Relaxed crystal structures

MnCoAs (P-62m), relaxed in PBE:
{"group": "P-62m", "cell": {"a": 6.106, "c": 3.58}, "sites": [["Mn", "3g", 0.5898, 0, 0.5], ["Co", "3f", 0.2545, 0, 0], ["As", "2c", "1/3", "2/3", 0], ["As", "1b", 0, 0, 0.5]]}
